Relaxed structures from a DFT study of CH2CH2OH adsorbed on W(110)

They can include metastable forms and reference structures, such as a clean host or a free molecule. Learned potentials proposed many of the starting structures, and made any amorphous part.

A slab (C2H5OW64), relaxed in rev-vdW-DF2 with the first 32 atoms held:
72
Lattice="10.9878 0 0 -3.6626 10.3594 0 0 0 25" pbc="T T F"
W 0 0 6
W 2.747 0 6
W 5.494 0 6
W 8.241 0 6
W -0.916 2.59 6
W 1.831 2.59 6
W 4.578 2.59 6
W 7.325 2.59 6
W -1.831 5.18 6
W 0.916 5.18 6
W 3.663 5.18 6
W 6.41 5.18 6
W -2.747 7.769 6
W 0 7.769 6
W 2.747 7.769 6
W 5.494 7.769 6
W 0.916 1.295 8.243
W 3.663 1.295 8.243
W 6.41 1.295 8.243
W 9.156 1.295 8.243
W 0 3.885 8.243
W 2.747 3.885 8.243
W 5.494 3.885 8.243
W 8.241 3.885 8.243
W -0.916 6.475 8.243
W 1.831 6.475 8.243
W 4.578 6.475 8.243
W 7.325 6.475 8.243
W -1.831 9.064 8.243
W 0.916 9.064 8.243
W 3.663 9.064 8.243
W 6.41 9.064 8.243
W 0 0.001 10.485
W 2.745 0 10.491
W 8.231 0.007 10.483
W -0.921 2.603 10.491
W 1.831 2.592 10.486
W 4.585 2.584 10.497
W 7.32 2.594 10.502
W -1.819 5.182 10.483
W 0.918 5.179 10.488
W 3.669 5.17 10.49
W 6.416 5.174 10.498
W -2.748 7.772 10.488
W 0 7.77 10.491
W 2.746 7.764 10.483
W 5.492 7.771 10.476
W 1.829 10.351 10.48
W 3.641 1.291 12.641
W 9.166 1.293 12.637
W 7.334 6.525 12.629
W 0.905 9.048 12.649
W 3.662 9.053 12.641
W 0.913 1.296 12.656
W 6.416 1.258 12.708
W -0.018 3.882 12.659
W 2.765 3.883 12.655
W 5.513 3.933 12.705
W 8.219 3.871 12.735
W -0.914 6.463 12.656
W 1.836 6.468 12.654
W 4.589 6.495 12.651
W -1.83 9.065 12.664
W 6.402 9.078 12.658
C 6.904 3.829 14.678
H 5.848 4.234 14.812
O 6.328 1.489 14.91
H 7.484 4.646 15.149
H 6.519 0.636 15.349
C 7.047 2.595 15.547
H 8.108 2.316 15.655
H 6.592 2.726 16.545

A slab (C2H5OW64), relaxed in rev-vdW-DF2 with the first 32 atoms held:
72
Lattice="10.9878 0 0 -3.6626 10.3594 0 0 0 25" pbc="T T F"
W 0 0 6
W 2.747 0 6
W 5.494 0 6
W 8.241 0 6
W -0.916 2.59 6
W 1.831 2.59 6
W 4.578 2.59 6
W 7.325 2.59 6
W -1.831 5.18 6
W 0.916 5.18 6
W 3.663 5.18 6
W 6.41 5.18 6
W -2.747 7.769 6
W 0 7.769 6
W 2.747 7.769 6
W 5.494 7.769 6
W 0.916 1.295 8.243
W 3.663 1.295 8.243
W 6.41 1.295 8.243
W 9.156 1.295 8.243
W 0 3.885 8.243
W 2.747 3.885 8.243
W 5.494 3.885 8.243
W 8.241 3.885 8.243
W -0.916 6.475 8.243
W 1.831 6.475 8.243
W 4.578 6.475 8.243
W 7.325 6.475 8.243
W -1.831 9.064 8.243
W 0.916 9.064 8.243
W 3.663 9.064 8.243
W 6.41 9.064 8.243
W 2.741 0.003 10.489
W 8.235 0.006 10.495
W 10.976 0.013 10.496
W -0.918 2.594 10.495
W 1.832 2.59 10.489
W 4.585 2.58 10.5
W 7.328 2.588 10.501
W -1.819 5.191 10.477
W 0.921 5.177 10.492
W 3.675 5.168 10.495
W 6.409 5.174 10.49
W -2.746 7.779 10.482
W -0.002 7.767 10.492
W 2.749 7.763 10.486
W 5.494 7.769 10.474
W 1.811 10.346 10.465
W 8.284 3.91 12.642
W 7.336 6.529 12.623
W 3.662 9.015 12.629
W 0.911 9.065 12.648
W 0.896 1.301 12.662
W 3.668 1.285 12.66
W 6.399 1.26 12.686
W 9.132 1.264 12.726
W -0.001 3.887 12.658
W 2.769 3.877 12.661
W 5.492 3.909 12.703
W -0.908 6.487 12.658
W 1.834 6.466 12.66
W 4.608 6.474 12.666
W -1.831 9.071 12.659
W 6.389 9.067 12.661
O 6.976 3.798 14.552
C 7.568 1.408 14.668
H 8.693 1.242 14.786
H 6.933 4.651 15.042
H 7.16 0.512 15.166
C 7.193 2.621 15.477
H 6.241 2.478 16.003
H 7.982 2.962 16.167

A slab (C2H5OW64), relaxed in rev-vdW-DF2 with the first 32 atoms held:
72
Lattice="10.9878 0 0 -3.6626 10.3594 0 0 0 25" pbc="T T F"
W 0 0 6
W 2.747 0 6
W 5.494 0 6
W 8.241 0 6
W -0.916 2.59 6
W 1.831 2.59 6
W 4.578 2.59 6
W 7.325 2.59 6
W -1.831 5.18 6
W 0.916 5.18 6
W 3.663 5.18 6
W 6.41 5.18 6
W -2.747 7.769 6
W 0 7.769 6
W 2.747 7.769 6
W 5.494 7.769 6
W 0.916 1.295 8.243
W 3.663 1.295 8.243
W 6.41 1.295 8.243
W 9.156 1.295 8.243
W 0 3.885 8.243
W 2.747 3.885 8.243
W 5.494 3.885 8.243
W 8.241 3.885 8.243
W -0.916 6.475 8.243
W 1.831 6.475 8.243
W 4.578 6.475 8.243
W 7.325 6.475 8.243
W -1.831 9.064 8.243
W 0.916 9.064 8.243
W 3.663 9.064 8.243
W 6.41 9.064 8.243
W 2.745 0 10.474
W 8.233 0.007 10.502
W 10.979 0.005 10.483
W -0.909 2.595 10.481
W 1.834 2.592 10.485
W 4.591 2.587 10.49
W 7.334 2.588 10.492
W -1.83 5.183 10.489
W 0.917 5.181 10.491
W 3.665 5.178 10.49
W 6.408 5.179 10.485
W -0.003 7.768 10.488
W 2.751 7.762 10.488
W 5.483 7.771 10.495
W 8.239 7.769 10.485
W 1.835 10.356 10.494
W 0.929 1.303 12.636
W 3.659 1.275 12.644
W 8.239 3.9 12.638
W 0.875 9.038 12.623
W 6.421 9.049 12.642
W 6.381 1.251 12.73
W 9.19 1.302 12.71
W 0.013 3.9 12.655
W 2.756 3.882 12.657
W 5.506 3.866 12.658
W -0.919 6.469 12.662
W 1.835 6.467 12.661
W 4.575 6.485 12.662
W 7.323 6.471 12.656
W -1.847 9.068 12.654
W 3.68 9.075 12.715
C 6.88 0.169 14.683
H 3.472 9.414 14.778
O 9.097 1.183 14.909
H 5.882 0.201 15.156
H 9.564 1.945 15.306
C 7.827 0.923 15.596
H 7.381 1.895 15.859
H 8.081 0.368 16.515

A slab (C2H5OW64), relaxed in rev-vdW-DF2 with the first 32 atoms held:
72
Lattice="10.9878 0 0 -3.6626 10.3594 0 0 0 25" pbc="T T F"
W 0 0 6
W 2.747 0 6
W 5.494 0 6
W 8.241 0 6
W -0.916 2.59 6
W 1.831 2.59 6
W 4.578 2.59 6
W 7.325 2.59 6
W -1.831 5.18 6
W 0.916 5.18 6
W 3.663 5.18 6
W 6.41 5.18 6
W -2.747 7.769 6
W 0 7.769 6
W 2.747 7.769 6
W 5.494 7.769 6
W 0.916 1.295 8.243
W 3.663 1.295 8.243
W 6.41 1.295 8.243
W 9.156 1.295 8.243
W 0 3.885 8.243
W 2.747 3.885 8.243
W 5.494 3.885 8.243
W 8.241 3.885 8.243
W -0.916 6.475 8.243
W 1.831 6.475 8.243
W 4.578 6.475 8.243
W 7.325 6.475 8.243
W -1.831 9.064 8.243
W 0.916 9.064 8.243
W 3.663 9.064 8.243
W 6.41 9.064 8.243
W 0.004 0.003 10.483
W -0.912 2.591 10.488
W 1.837 2.588 10.489
W 4.582 2.585 10.496
W 7.33 2.597 10.484
W 0.918 5.178 10.491
W 3.662 5.178 10.485
W 6.407 5.182 10.49
W 9.154 5.178 10.496
W -2.748 7.771 10.49
W -0.005 7.754 10.47
W 2.746 7.768 10.496
W 5.485 7.777 10.494
W -0.908 10.358 10.494
W 1.841 10.357 10.49
W 4.575 10.356 10.499
W 9.181 1.306 12.635
W 0.923 9.044 12.65
W -1.846 9.067 12.645
W 0.938 1.287 12.664
W 3.65 1.317 12.681
W 6.403 1.326 12.687
W 0.002 3.882 12.659
W 2.756 3.885 12.662
W 5.489 3.906 12.66
W 8.243 3.885 12.659
W -0.913 6.473 12.654
W 1.83 6.473 12.653
W 4.575 6.473 12.662
W 7.327 6.474 12.66
W 3.721 9.03 12.728
W 6.419 9.084 12.665
C 4.915 0.254 14.403
H 6.952 1.285 14.658
H 0.952 9.542 14.692
H 4.141 0.86 14.937
O 3.341 9.557 14.99
C 6.275 0.445 15.08
H 4.277 9.714 15.253
H 6.178 0.74 16.139

A slab (C2H5OW64), relaxed in rev-vdW-DF2 with the first 32 atoms held:
72
Lattice="10.9878 0 0 -3.6626 10.3594 0 0 0 25" pbc="T T F"
W 0 0 6
W 2.747 0 6
W 5.494 0 6
W 8.241 0 6
W -0.916 2.59 6
W 1.831 2.59 6
W 4.578 2.59 6
W 7.325 2.59 6
W -1.831 5.18 6
W 0.916 5.18 6
W 3.663 5.18 6
W 6.41 5.18 6
W -2.747 7.769 6
W 0 7.769 6
W 2.747 7.769 6
W 5.494 7.769 6
W 0.916 1.295 8.243
W 3.663 1.295 8.243
W 6.41 1.295 8.243
W 9.156 1.295 8.243
W 0 3.885 8.243
W 2.747 3.885 8.243
W 5.494 3.885 8.243
W 8.241 3.885 8.243
W -0.916 6.475 8.243
W 1.831 6.475 8.243
W 4.578 6.475 8.243
W 7.325 6.475 8.243
W -1.831 9.064 8.243
W 0.916 9.064 8.243
W 3.663 9.064 8.243
W 6.41 9.064 8.243
W 5.495 -0.001 10.489
W 8.24 0 10.489
W -0.907 2.585 10.492
W 1.823 2.595 10.492
W 4.577 2.595 10.49
W 7.325 2.592 10.488
W -1.824 5.173 10.489
W 0.924 5.172 10.495
W 3.674 5.183 10.479
W 6.411 5.18 10.487
W -2.747 7.768 10.487
W -0.002 7.77 10.487
W 2.745 7.768 10.491
W 5.493 7.77 10.493
W 7.325 10.347 10.48
W -0.92 10.358 10.489
W 3.715 1.258 12.645
W 9.141 1.285 12.643
W 8.222 3.868 12.64
W -0.913 6.499 12.634
W 1.836 6.491 12.643
W 0.933 1.296 12.684
W 6.418 1.29 12.668
W -0.003 3.894 12.739
W 2.751 3.868 12.688
W 5.474 3.872 12.661
W 4.577 6.461 12.654
W 7.329 6.469 12.651
W -1.826 9.088 12.662
W 0.924 9.06 12.665
W 3.67 9.063 12.661
W 6.422 9.071 12.655
C 1.24 3.002 14.413
H -0.483 4.475 14.574
H 2.277 3.366 14.725
H 1.247 1.917 14.753
C 0.173 3.728 15.24
H 9.789 2.365 15.31
H 0.627 4.449 15.934
O -0.7 2.915 15.957
